Computed properties of As2TlO4F (C2/m)

This crystal was derived from Bi2InO4F (C2/m; itself a constructed crystal) by replacing In by Tl, then replacing Bi by As.

Method
The geometry is from PBEsol (our DFT code, 420 eV cutoff) under symmetry constraints. Single-point runs followed with the hybrid HSE06 (VASP). Values from the machine-learned potential SevenNet-0 follow a separate relaxation.

Computing times, on virtual CPUs of a shared AMD EPYC server
Method | k-points | One run
PBEsol (our DFT code) | 8×8×4 | 36 s on 1 CPU
r2SCAN (our DFT code) | 8×8×4 | 28 s on 1 CPU
mTASK (VASP) | 8×8×4 | not given
B3PW91 (VASP) | 5×5×3 | not given
HSE06 (VASP) | 5×5×3 | not given
RPA@r2SCAN (VASP) | n/a | not given
SevenNet-0 | n/a | under 1 s on 1 CPU
One run is the wall time to compute the 8-atom cell from scratch, at fixed geometry with those k-points, plus any analysis of its bands, orbitals and charges, which differs between methods. The RPA's time for a cell covers about twenty starts of its program, on the primitive cell and several k-meshes, which count as one run.

A machine-learned potential finds that this structure, once disturbed, distorts and gains at least 155 meV per atom. Spin-orbit coupling is left out of the properties listed below, though the crystal holds Tl. A review of the runs doubts the band gap from r2SCAN (our DFT code), as this method may have relaxed the cell to another structure than the given one.

Structure
The crystal is monoclinic (C2/m). Its primitive cell in extended XYZ format, in Å:
8
Lattice="5.1567 -1.7324 0.2428 5.1567 1.7324 0.2428 -2.4881 0 5.6318" pbc="T T T"
O 1.258 0 2.126
O 6.567 0 3.992
O 1.287 0 5.624
O 6.538 0 0.493
F 3.913 0 3.059
Tl 0 0 0
As 0.401 0 3.931
As 7.425 0 2.186

Properties
Property | Method and value
Band gap (eV) | PBEsol gives 1.11, HSE06 gives 2.09
Formation energy (eV/atom) | PBEsol gives −1.025, SevenNet-0 gives −1.054
Volume per atom (Å³) | PBEsol gives 12.84, SevenNet-0 gives 14.20
Harmonic-mean electron mass (m_e) | PBEsol gives 0.712
Harmonic-mean hole mass (m_e) | PBEsol gives 1.23

In PBEsol the gap is indirect; the valence edge is mainly O p, F p and As s; the conduction edge is mainly O p and Tl s. r2SCAN in our DFT code disagrees on the harmonic-mean hole mass, giving 0.91 m_e.

Stability
At 0 K, PBEsol finds it unstable, with imaginary vibration at the zone centre (down to 58i cm⁻¹). The RPA's numerical error is about 5 meV per atom in a crystal with a clear gap and 15 in one without, or at times three times that, so it doesn't resolve smaller differences. In RPA@r2SCAN (VASP), at the PBEsol geometry and so with some strain energy, this crystal's formation energy from the elements is −1.063 eV/atom.